Relaxed structures from a DFT study of these cases:
- an O vacancy with added F near the interface of amorphous HfO2 on amorphous InGaZnO4
- an O vacancy near the interface of amorphous HfO2 on amorphous InGaZnO4

They can include metastable forms and reference structures, such as a clean host or a free molecule. Learned potentials proposed many of the starting structures, and made any amorphous part.

A periodic cell (Ga20Hf40In20O159Zn20, charge +1, net moment 1 μB), relaxed in r2SCAN:
259
Lattice="11 0 0 0 11 0 0 0 26.3517" pbc="T T T"
O 7.863 1.046 0.057
O 6.05 8.405 0.101
In 1.718 9.325 0.228
O 4.371 5.711 0.439
O 5.176 0.095 0.467
Ga 0.878 4.347 0.719
O 3.436 8.281 0.67
In 9.526 2.174 0.884
O 10.387 5.61 0.892
Zn 5.246 2.028 0.992
O 0.212 7.98 1.122
O 7.629 9.784 1.535
Zn 6.993 7.527 1.589
O 7.193 5.452 1.671
In 4.848 9.584 1.827
In 1.903 1.061 1.913
In 9.707 9.587 1.86
O 0.763 10.31 1.857
O 0.767 2.857 1.987
O 1.847 5.378 1.995
Zn 7.275 0.608 2.075
O 3.678 2.178 2.204
Ga 9.001 5.529 2.243
In 3.635 6.624 2.194
O 8.797 7.475 2.309
O 6.624 2.443 2.368
Ga 0.658 6.79 2.476
O 9.264 0.871 2.635
O 9.232 3.68 2.64
Zn 6.173 4.24 2.835
O 5.362 7.761 2.775
O 3.225 10.47 2.847
Zn 2.974 3.802 2.902
O 1.997 7.84 3.145
O 5.867 10.877 3.416
O 4.528 4.929 3.481
O 10.469 5.95 3.648
Ga 1.64 9.635 3.579
Zn 4.261 0.973 3.721
Zn 8.149 2.482 3.846
In 0.123 3.87 3.783
O 10.344 9.322 3.931
O 1.252 0.651 4.091
O 7.672 5.992 4.503
In 9.13 7.631 4.511
In 10.219 0.415 4.582
O 2.018 4.005 4.592
In 5.799 7.17 4.725
Ga 6.857 10.389 4.859
O 3.692 6.854 5.008
O 7.287 8.652 5.002
O 6.817 3.243 5.098
O 8.205 0.676 5.231
O 10.208 2.663 5.182
O 3.783 1.762 5.415
O 2.093 9.473 5.45
In 3.649 4.832 5.572
Ga 7.291 4.825 5.876
In 2.054 0.664 6.08
Zn 5.475 2.163 6.11
Ga 3.035 8.066 6.173
O 5.66 5.604 6.329
O 6.034 0.114 6.364
O 9.947 7.576 6.457
O 0.003 10.809 6.497
Zn 0.411 8.867 6.73
O 4.777 8.54 6.76
Ga 10.638 3.116 6.919
Ga 7.811 1.008 7.083
O 0.145 4.826 7.334
O 8.395 4.918 7.346
Ga 9.812 6.123 7.527
O 1.843 7.52 7.452
Ga 4.926 10.204 7.52
O 1.023 1.992 7.601
O 3.262 4.535 7.613
Zn 5.63 7.019 7.682
O 3.202 10.831 7.736
O 6.509 2.226 7.781
O 9.23 2.199 7.756
Zn 1.751 5.7 8.122
O 8.549 10.665 8.117
In 10.488 0.489 8.455
O 7.279 7.311 8.637
O 0.666 9.634 8.834
In 7.792 3.523 8.929
Zn 2.151 2.49 9.02
O 5.815 10.46 9.098
Ga 4.283 4.616 9.221
O 4.573 6.563 9.235
In 7.626 9.224 9.216
O 10.414 6.683 9.258
Ga 2.442 10.099 9.267
Zn 5.61 1.488 9.49
O 3.991 2.747 9.546
O 6.124 4.553 9.839
Ga 0.018 8.329 9.965
O 2.511 5.518 10.144
O 3.699 9.018 10.059
O 9.389 3.985 10.159
O 2.09 0.543 10.309
O 7.344 2.045 10.447
O 10.202 1.014 10.488
In 6.413 6.595 10.48
Ga 3.275 7.232 10.534
O 9.37 8.972 10.513
Ga 9.753 5.682 10.687
O 1.452 3.008 10.826
O 1.465 7.968 11.068
O 6.617 8.825 11.101
Ga 5.045 9.935 11.098
O 5.046 0.787 11.282
In 8.365 0.433 11.38
In 3.324 1.88 11.535
O 8.255 6.323 11.512
In 10.486 2.944 11.603
Zn 0.738 0.265 11.668
Ga 1.891 4.633 11.729
O 0.05 5.14 11.863
O 4.695 6.748 11.902
Zn 6.678 2.88 12.035
O 3.598 3.913 12.154
In 8.716 8.275 12.402
O 0.038 9.743 12.591
O 4.425 9.504 12.802
Ga 4.635 5.184 12.858
Ga 1.028 8.158 12.936
O 7.405 1.329 13.047
O 10.678 1.5 13.09
O 2.454 0.899 13.196
O 6.281 4.342 13.178
O 2.028 6.481 13.319
O 10.4 7.288 13.316
O 1.235 3.796 13.537
Zn 5.577 8.182 13.478
Zn 7.853 5.691 13.695
O 7.332 7.581 13.737
O 9.379 4.473 13.995
Zn 10.209 10.687 13.98
Hf 0.148 5.52 14.096
Zn 3.263 10.259 14.084
Hf 1.31 2.033 14.439
O 1.854 8.731 14.585
O 4.29 5.456 14.673
Hf 7.131 1.008 14.953
O 5.424 2.237 15.227
Hf 2.948 7.031 15.193
O 4.701 8.087 15.278
O 8.786 10.852 15.256
O 0.515 0.21 15.439
Hf 5.636 4.222 15.486
O 7.31 5.197 15.663
O 1.625 5.568 15.795
O 5.85 10.729 15.821
O 8.25 2.364 15.862
O 2.715 2.467 15.87
O 10.952 2.706 15.889
O 10.184 5.976 15.897
O 3.152 10.649 15.98
Hf 9.148 4.247 16.172
Hf 9.87 1.09 16.542
Hf 4.315 1.155 16.625
Hf 1.274 9.692 16.694
Hf 5.762 8.904 16.802
O 7.464 7.964 16.942
O 2.349 7.818 17.056
O 10.754 8.22 17.115
O 5.342 4.317 17.395
Hf 0.565 6.375 17.413
Hf 1.688 3.308 17.491
O 10.836 4.29 17.627
O 10.436 10.577 17.768
O 5.021 7.35 17.945
O 5.783 1.446 18.024
O 8.269 4.6 17.966
Hf 9.003 8.71 18.14
Hf 6.737 6.061 18.196
O 9.296 1.928 18.29
O 3.404 2.25 18.282
O 2.193 10.267 18.325
O 2.069 5.106 18.537
O 5.014 9.902 18.495
O 7.911 10.37 18.503
O 0.962 1.971 18.703
Hf 3.493 8.466 19.029
Hf 5.174 3.183 19.173
O 8.095 7.166 19.23
Hf 9.791 3.731 19.295
O 10.558 6.109 19.296
Hf 9.658 0.373 19.636
Hf 6.272 0.223 19.728
Hf 2.499 0.81 19.724
O 5.829 5.26 19.75
O 1.625 7.753 19.665
O 9.957 8.986 19.944
O 6.804 2.466 20.157
O 4.516 1.245 20.369
Hf 1.353 5.742 20.359
O 8.61 4.736 20.542
O 0.501 0.148 20.617
O 2.953 9.899 20.606
O 0.376 4.023 20.721
O 4.228 7.576 20.662
O 9.662 2.162 20.754
O 4.125 3.806 20.797
O 8.076 0.132 20.883
Hf 9.239 6.637 20.929
Hf 0.759 9.1 21.049
O 2.233 1.99 21.398
O 5.955 9.9 21.426
Hf 4.653 5.698 21.606
Hf 7.492 3.513 21.736
O 0.138 7.014 21.734
Hf 0.34 2.229 21.88
O 7.9 7.811 21.855
O 2.518 5.905 21.975
Hf 4.095 2.314 22.328
O 6.5 5.184 22.302
Hf 4.16 9.204 22.258
Hf 7.879 9.762 22.383
O 2.062 8.663 22.599
O 10.059 9.543 22.555
O 4.002 0.204 22.835
O 6.13 2.395 22.873
O 8.951 5.639 22.863
O 5.074 7.375 23.086
O 4.136 4.277 23.215
O 8.682 2.895 23.254
O 0.589 0.809 23.451
O 0.383 3.392 23.52
Hf 1.519 6.937 23.45
Hf 7.239 6.716 23.561
O 8.498 0.107 23.998
O 7.241 8.754 24.108
O 3.245 2.104 24.293
Hf 9.682 4.41 24.347
Hf 10.38 10.41 24.368
O 3.943 9.254 24.506
O 6.104 0.293 24.562
Hf 7.287 1.984 24.582
O 0.08 6.014 24.601
O 2.944 6.332 24.699
Hf 4.109 0.23 24.867
O 5.879 5.834 24.885
O 0.597 8.623 24.882
Hf 1.188 2.055 25.005
Hf 4.002 4.344 25.184
O 8.475 6.338 25.267
Hf 4.57 7.416 25.32
O 8.241 3.586 25.623
O 5.569 3.055 25.717
Hf 7.262 10.018 25.787
O 10.775 0.801 25.915
O 10.744 3.347 25.927
Hf 10.147 7.271 25.873
O 9.288 9.247 25.903
O 2.259 3.684 26.008
O 2.37 0.39 26.114
Zn 6.886 4.853 26.222

A periodic cell (Ga20Hf40In20O159Zn20, charge +1, net moment 1 μB), relaxed in r2SCAN:
259
Lattice="11 0 0 0 11 0 0 0 26.3517" pbc="T T T"
O 7.883 1.057 0.041
O 6.068 8.419 0.076
In 1.722 9.357 0.222
O 4.366 5.745 0.444
O 5.182 0.114 0.47
Ga 0.874 4.374 0.722
O 3.44 8.312 0.679
In 9.526 2.192 0.898
O 10.383 5.635 0.881
Zn 5.249 2.05 1.003
O 0.215 8.01 1.113
O 7.631 9.803 1.523
Zn 7.006 7.556 1.582
O 7.198 5.473 1.682
In 4.847 9.611 1.836
In 1.905 1.084 1.929
In 9.71 9.62 1.86
O 0.766 10.338 1.852
O 0.777 2.886 1.994
O 1.851 5.412 1.984
Zn 7.279 0.623 2.071
O 3.684 2.195 2.21
Ga 9.007 5.552 2.245
In 3.643 6.651 2.216
O 8.81 7.503 2.302
O 6.652 2.461 2.354
Ga 0.662 6.818 2.467
O 9.273 0.877 2.635
O 9.24 3.699 2.648
O 5.382 7.79 2.767
Zn 2.966 3.823 2.883
Zn 6.2 4.25 2.87
O 3.221 10.492 2.855
O 1.993 7.868 3.145
O 5.869 10.903 3.414
O 4.532 4.936 3.46
O 10.477 5.974 3.639
Ga 1.628 9.66 3.586
Zn 4.256 0.987 3.734
In 0.128 3.894 3.796
Zn 8.157 2.499 3.861
O 10.367 9.348 3.93
O 1.25 0.677 4.102
O 7.704 6.023 4.511
In 9.155 7.657 4.509
In 10.221 0.435 4.601
O 2.027 4.046 4.579
In 5.833 7.221 4.726
Ga 6.865 10.428 4.858
O 3.718 6.892 4.96
O 7.32 8.697 4.989
O 6.798 3.299 5.071
O 8.203 0.726 5.232
O 10.21 2.683 5.191
O 3.779 1.778 5.419
In 3.684 4.865 5.53
O 2.1 9.501 5.452
Ga 7.307 4.857 5.886
In 2.054 0.684 6.1
Zn 5.465 2.205 6.113
Ga 3.05 8.085 6.142
O 5.684 5.663 6.309
O 6.032 0.146 6.358
O 9.963 7.593 6.457
O 0.001 10.822 6.514
O 4.793 8.563 6.733
Zn 0.43 8.882 6.749
Ga 10.64 3.12 6.933
Ga 7.792 1.034 7.096
O 0.143 4.834 7.332
O 8.397 4.934 7.372
O 1.863 7.521 7.417
Ga 9.818 6.141 7.525
Ga 4.932 10.221 7.514
O 1.016 2.001 7.62
O 3.319 4.558 7.553
Zn 5.643 7.052 7.684
O 3.205 10.837 7.749
O 9.221 2.223 7.774
O 6.497 2.269 7.772
Zn 1.781 5.688 8.048
O 8.539 10.672 8.096
In 10.467 0.493 8.479
O 7.278 7.335 8.66
O 0.682 9.636 8.847
In 7.814 3.528 8.964
Zn 2.061 2.419 9.133
O 5.815 10.479 9.087
Ga 4.282 4.619 9.186
O 4.572 6.582 9.212
In 7.626 9.251 9.237
O 10.405 6.691 9.254
Ga 2.454 10.116 9.29
Zn 5.55 1.49 9.476
O 3.933 2.767 9.575
O 6.114 4.56 9.847
Ga 0.028 8.332 9.98
O 2.517 5.498 10.056
O 3.699 9.043 10.11
O 2.081 0.57 10.317
O 9.332 3.969 10.335
O 7.28 2.029 10.404
O 10.158 1.034 10.494
In 6.394 6.613 10.495
Ga 3.273 7.231 10.509
O 9.383 8.976 10.526
Ga 9.759 5.698 10.684
O 1.326 2.963 10.91
O 1.479 7.937 11.065
O 6.626 8.852 11.117
Ga 5.044 9.927 11.166
O 5.003 0.781 11.286
In 8.35 0.482 11.38
O 8.259 6.343 11.517
Zn 0.655 0.358 11.632
In 3.302 1.891 11.588
Ga 1.869 4.613 11.589
O 0.131 5.279 11.846
O 4.652 6.757 11.86
Zn 6.614 2.93 11.951
In 10.382 3.124 11.973
O 3.519 3.943 12.183
In 8.715 8.291 12.414
O 0.122 9.779 12.588
Ga 4.573 5.23 12.854
Ga 1.061 8.188 12.945
O 4.494 9.523 12.901
O 7.37 1.409 13.015
O 6.218 4.36 13.121
O 10.644 1.452 13.155
O 2.48 0.924 13.263
O 2.064 6.547 13.378
O 10.419 7.344 13.352
O 1.142 3.754 13.565
Zn 7.87 5.641 13.591
O 7.356 7.552 13.745
Zn 5.642 8.258 13.68
O 9.457 4.416 13.826
Zn 10.178 10.628 13.97
Hf 0.23 5.572 14.086
Zn 3.279 10.284 14.136
Hf 1.288 1.997 14.492
O 1.876 8.767 14.632
O 4.316 5.511 14.681
Hf 7.065 1.021 14.901
O 5.372 2.252 15.244
Hf 3.007 7.099 15.245
O 8.705 10.837 15.196
O 4.752 8.142 15.437
O 0.439 0.187 15.479
Hf 5.638 4.231 15.463
O 7.372 5.092 15.515
O 8.204 2.343 15.837
O 1.651 5.617 15.797
O 10.187 5.923 15.843
O 5.791 10.751 15.806
O 2.673 2.474 15.921
O 10.893 2.682 15.918
O 3.065 10.697 16.028
Hf 9.156 4.216 16.132
Hf 9.774 1.072 16.51
Hf 4.306 1.134 16.671
Hf 1.257 9.672 16.687
O 7.49 7.75 16.928
Hf 5.918 9.016 16.986
O 2.358 7.829 17.109
O 10.732 8.194 17.089
O 5.397 4.399 17.388
Hf 0.553 6.359 17.396
Hf 1.663 3.274 17.542
O 10.835 4.289 17.641
O 10.196 10.537 17.756
O 8.28 4.611 17.916
O 5.815 1.523 18.025
O 5.1 7.492 18.088
Hf 8.958 8.659 18.125
Hf 6.751 6.088 18.208
O 7.434 10.032 18.249
O 9.252 1.906 18.292
O 3.393 2.257 18.321
O 4.779 10.099 18.438
O 2.016 10.259 18.384
O 2.064 5.098 18.541
O 0.909 1.917 18.735
Hf 3.466 8.511 19.043
Hf 5.188 3.238 19.186
Hf 9.758 3.708 19.28
O 10.557 6.148 19.294
O 8.102 7.165 19.287
Hf 9.829 0.391 19.648
Hf 6.247 0.257 19.673
O 1.632 7.756 19.697
Hf 2.526 0.802 19.754
O 5.808 5.292 19.77
O 9.975 9.08 19.895
O 6.804 2.515 20.185
O 4.535 1.273 20.388
Hf 1.348 5.754 20.351
O 8.591 4.732 20.511
O 8.115 0.042 20.645
O 2.965 9.92 20.619
O 0.565 0.172 20.695
O 0.347 4.047 20.708
O 4.218 7.621 20.696
O 9.691 2.153 20.769
O 4.122 3.834 20.805
Hf 9.242 6.609 20.949
Hf 0.762 9.099 21.06
O 2.248 2.031 21.391
O 5.972 9.949 21.417
Hf 4.641 5.733 21.606
O 0.128 7.04 21.742
Hf 7.482 3.572 21.77
Hf 0.361 2.276 21.899
O 7.935 7.831 21.861
O 2.504 5.915 21.975
Hf 4.104 2.344 22.336
O 6.487 5.236 22.31
Hf 4.173 9.226 22.273
Hf 7.896 9.79 22.321
O 10.075 9.583 22.525
O 2.074 8.677 22.603
O 4.006 0.231 22.841
O 6.134 2.431 22.888
O 8.928 5.618 22.851
O 5.085 7.412 23.106
O 4.137 4.306 23.221
O 8.69 2.92 23.261
O 0.6 0.845 23.46
O 0.392 3.433 23.534
Hf 1.521 6.954 23.453
Hf 7.23 6.759 23.573
O 8.501 0.153 23.934
O 7.258 8.81 24.065
O 3.251 2.134 24.299
Hf 9.679 4.435 24.365
Hf 10.372 10.446 24.353
O 3.94 9.283 24.518
O 6.106 0.326 24.568
Hf 7.299 2.007 24.586
O 0.071 6.043 24.595
O 2.942 6.351 24.699
Hf 4.112 0.259 24.874
O 5.881 5.859 24.896
O 0.595 8.654 24.874
Hf 1.193 2.075 25.021
Hf 3.999 4.368 25.189
O 8.478 6.379 25.25
Hf 4.563 7.436 25.338
O 8.235 3.616 25.631
O 5.567 3.085 25.733
Hf 7.259 10.038 25.771
O 10.772 0.815 25.911
O 10.74 3.36 25.938
Hf 10.148 7.309 25.867
O 9.283 9.281 25.879
O 2.256 3.711 26.012
O 2.373 0.424 26.12
Zn 6.86 4.86 26.243

A periodic cell (Ga20Hf40In20O159Zn20, charge +1, net moment 1 μB), relaxed in r2SCAN:
259
Lattice="11 0 0 0 11 0 0 0 26.3517" pbc="T T T"
O 7.853 1.054 0.064
O 6.034 8.414 0.117
In 1.707 9.336 0.236
O 4.359 5.715 0.442
O 5.166 0.104 0.473
Ga 0.867 4.355 0.728
O 3.421 8.286 0.675
In 9.512 2.181 0.886
O 10.376 5.618 0.89
Zn 5.232 2.037 1
O 0.197 7.985 1.137
O 7.617 9.792 1.546
Zn 6.965 7.52 1.6
O 7.171 5.451 1.68
In 4.839 9.587 1.831
In 1.89 1.068 1.918
In 9.691 9.586 1.868
O 0.751 10.314 1.869
O 0.758 2.864 1.995
O 1.827 5.383 2.015
Zn 7.262 0.616 2.082
O 3.665 2.187 2.216
Ga 8.988 5.531 2.225
In 3.619 6.623 2.189
O 8.77 7.471 2.319
O 6.615 2.45 2.368
Ga 0.643 6.802 2.497
O 9.252 0.884 2.642
O 9.22 3.688 2.631
O 5.333 7.762 2.791
O 3.217 10.478 2.85
Zn 2.963 3.809 2.921
Zn 6.16 4.239 2.863
O 1.99 7.844 3.161
O 5.85 10.883 3.417
O 4.513 4.935 3.502
Ga 1.643 9.643 3.586
Zn 4.248 0.981 3.73
O 10.446 5.955 3.654
Zn 8.152 2.48 3.844
In 0.103 3.878 3.782
O 10.309 9.316 3.94
O 1.244 0.644 4.099
O 7.617 5.991 4.532
In 9.089 7.625 4.518
In 10.206 0.408 4.58
O 1.994 3.99 4.61
In 5.753 7.146 4.739
Ga 6.834 10.376 4.857
O 7.245 8.636 5.011
O 6.803 3.231 5.084
O 3.657 6.82 5.052
O 8.188 0.656 5.23
O 10.171 2.661 5.163
O 3.764 1.78 5.427
O 2.09 9.471 5.46
In 3.607 4.8 5.616
Ga 7.251 4.805 5.89
In 2.046 0.653 6.093
Zn 5.477 2.142 6.1
Ga 3.011 8.058 6.193
O 6.003 0.104 6.355
O 5.604 5.541 6.377
O 9.923 7.566 6.462
O 10.995 10.809 6.492
Zn 0.383 8.865 6.728
O 4.757 8.521 6.772
Ga 10.616 3.104 6.9
Ga 7.807 0.987 7.078
O 0.139 4.811 7.315
O 8.384 4.899 7.336
Ga 9.8 6.102 7.52
O 1.815 7.517 7.464
Ga 4.909 10.19 7.526
O 1.016 1.997 7.584
O 3.171 4.467 7.688
Zn 5.62 7.007 7.692
O 6.514 2.213 7.77
O 9.226 2.18 7.751
O 3.189 10.831 7.767
O 8.555 10.642 8.092
Zn 1.697 5.735 8.192
In 10.49 0.481 8.45
O 7.276 7.288 8.629
Zn 2.228 2.805 8.785
O 0.653 9.614 8.809
In 7.79 3.512 8.919
O 5.832 10.444 9.078
O 4.568 6.525 9.242
In 7.635 9.205 9.201
Ga 4.329 4.609 9.258
O 10.453 6.628 9.253
Ga 2.424 10.073 9.287
Zn 5.607 1.464 9.475
O 4.021 2.735 9.515
O 6.157 4.557 9.862
Ga 0.024 8.294 9.934
O 3.717 8.98 10.02
O 9.402 3.963 10.126
O 2.464 5.56 10.157
O 2.033 0.382 10.461
O 10.127 0.964 10.479
O 7.305 2.07 10.451
In 6.43 6.603 10.497
O 9.375 8.915 10.47
Ga 3.28 7.229 10.564
O 1.482 3.005 10.693
Ga 9.762 5.649 10.698
O 1.454 8.021 11.09
O 6.614 8.81 11.083
Ga 5.033 9.907 11.087
O 5.018 0.752 11.244
In 8.247 0.424 11.362
In 3.264 1.829 11.453
In 10.532 2.873 11.503
O 8.276 6.313 11.518
Zn 0.593 0.131 11.653
Ga 1.898 4.588 11.7
O 0.052 5.065 11.861
O 4.698 6.74 11.903
Zn 6.682 2.931 12.04
O 3.632 3.904 12.06
In 8.795 8.282 12.4
O 10.847 9.662 12.647
O 4.426 9.47 12.793
Ga 4.613 5.17 12.856
O 10.768 1.476 13.047
Ga 1.01 8.141 12.956
O 7.414 1.37 13.063
O 6.281 4.374 13.193
O 2.583 0.948 13.261
O 2.037 6.488 13.328
O 10.419 7.206 13.302
O 1.312 3.785 13.508
Zn 5.616 8.19 13.481
Zn 7.874 5.719 13.697
O 7.382 7.622 13.724
O 9.379 4.48 14.021
Zn 10.207 10.744 14.035
Hf 0.175 5.471 14.096
Zn 3.307 10.27 14.09
Hf 1.369 2.03 14.43
O 1.848 8.754 14.571
O 4.273 5.453 14.668
Hf 7.144 1.047 14.974
Hf 2.947 7.041 15.185
O 5.444 2.267 15.253
O 4.711 8.086 15.272
O 8.796 10.898 15.306
O 0.539 0.237 15.454
Hf 5.641 4.252 15.493
O 7.309 5.241 15.672
O 1.645 5.561 15.808
O 5.863 10.753 15.819
O 8.272 2.402 15.88
O 2.741 2.483 15.887
O 10.989 2.743 15.877
O 10.21 5.995 15.894
O 3.175 10.644 15.997
Hf 9.146 4.289 16.179
Hf 9.9 1.143 16.569
Hf 4.321 1.172 16.635
Hf 1.277 9.708 16.701
Hf 5.749 8.928 16.801
O 7.456 8.002 16.949
O 2.343 7.834 17.048
O 10.753 8.242 17.124
O 5.345 4.349 17.405
Hf 0.571 6.394 17.413
Hf 1.689 3.331 17.483
O 10.832 4.308 17.635
O 10.431 10.602 17.78
O 5.785 1.469 18.034
O 8.264 4.635 17.977
O 5.013 7.376 17.952
Hf 9.001 8.74 18.145
Hf 6.731 6.089 18.205
O 9.29 1.956 18.309
O 3.405 2.272 18.294
O 2.189 10.28 18.335
O 2.067 5.126 18.544
O 5.01 9.928 18.5
O 7.91 10.396 18.529
O 0.96 1.975 18.677
Hf 3.491 8.488 19.037
Hf 5.172 3.207 19.178
O 8.092 7.194 19.234
Hf 9.785 3.762 19.304
O 10.555 6.128 19.301
Hf 9.647 0.396 19.649
Hf 6.269 0.245 19.74
Hf 2.493 0.832 19.726
O 1.624 7.772 19.669
O 5.822 5.289 19.759
O 9.954 9.002 19.953
O 6.8 2.49 20.166
O 4.512 1.264 20.379
Hf 1.349 5.76 20.361
O 0.493 0.171 20.624
O 8.602 4.764 20.551
O 2.946 9.92 20.614
O 0.375 4.038 20.723
O 4.224 7.6 20.672
O 9.654 2.188 20.766
O 4.123 3.824 20.803
O 8.069 0.157 20.905
Hf 9.234 6.664 20.931
Hf 0.757 9.12 21.052
O 2.227 2.01 21.4
O 5.949 9.917 21.436
Hf 4.649 5.716 21.611
Hf 7.493 3.531 21.745
O 0.134 7.033 21.74
Hf 0.334 2.248 21.888
O 7.892 7.827 21.866
O 2.514 5.924 21.978
Hf 4.09 2.33 22.332
O 6.493 5.198 22.312
Hf 4.153 9.221 22.265
Hf 7.869 9.778 22.394
O 2.054 8.681 22.607
O 10.051 9.559 22.564
O 3.993 0.222 22.843
O 6.126 2.411 22.881
O 8.946 5.653 22.87
O 5.066 7.389 23.095
O 4.128 4.292 23.219
O 8.679 2.908 23.264
O 0.581 0.824 23.458
O 0.378 3.409 23.528
Hf 1.512 6.952 23.452
Hf 7.235 6.727 23.57
O 8.49 0.121 24.009
O 7.232 8.766 24.12
O 3.239 2.122 24.303
Hf 9.672 4.426 24.357
Hf 10.373 10.423 24.375
O 3.937 9.269 24.513
O 6.096 0.304 24.568
Hf 7.283 1.993 24.586
O 0.075 6.028 24.605
O 2.936 6.343 24.704
Hf 4.101 0.244 24.874
O 5.874 5.848 24.895
O 0.589 8.637 24.892
Hf 1.179 2.068 25.012
Hf 3.987 4.352 25.186
O 8.472 6.349 25.273
Hf 4.561 7.426 25.321
O 8.23 3.597 25.631
O 5.557 3.068 25.727
Hf 7.251 10.028 25.797
O 10.768 0.812 25.924
O 10.734 3.356 25.934
Hf 10.141 7.284 25.877
O 9.279 9.259 25.913
O 2.247 3.697 26.018
O 2.361 0.401 26.123
Zn 6.854 4.842 26.235
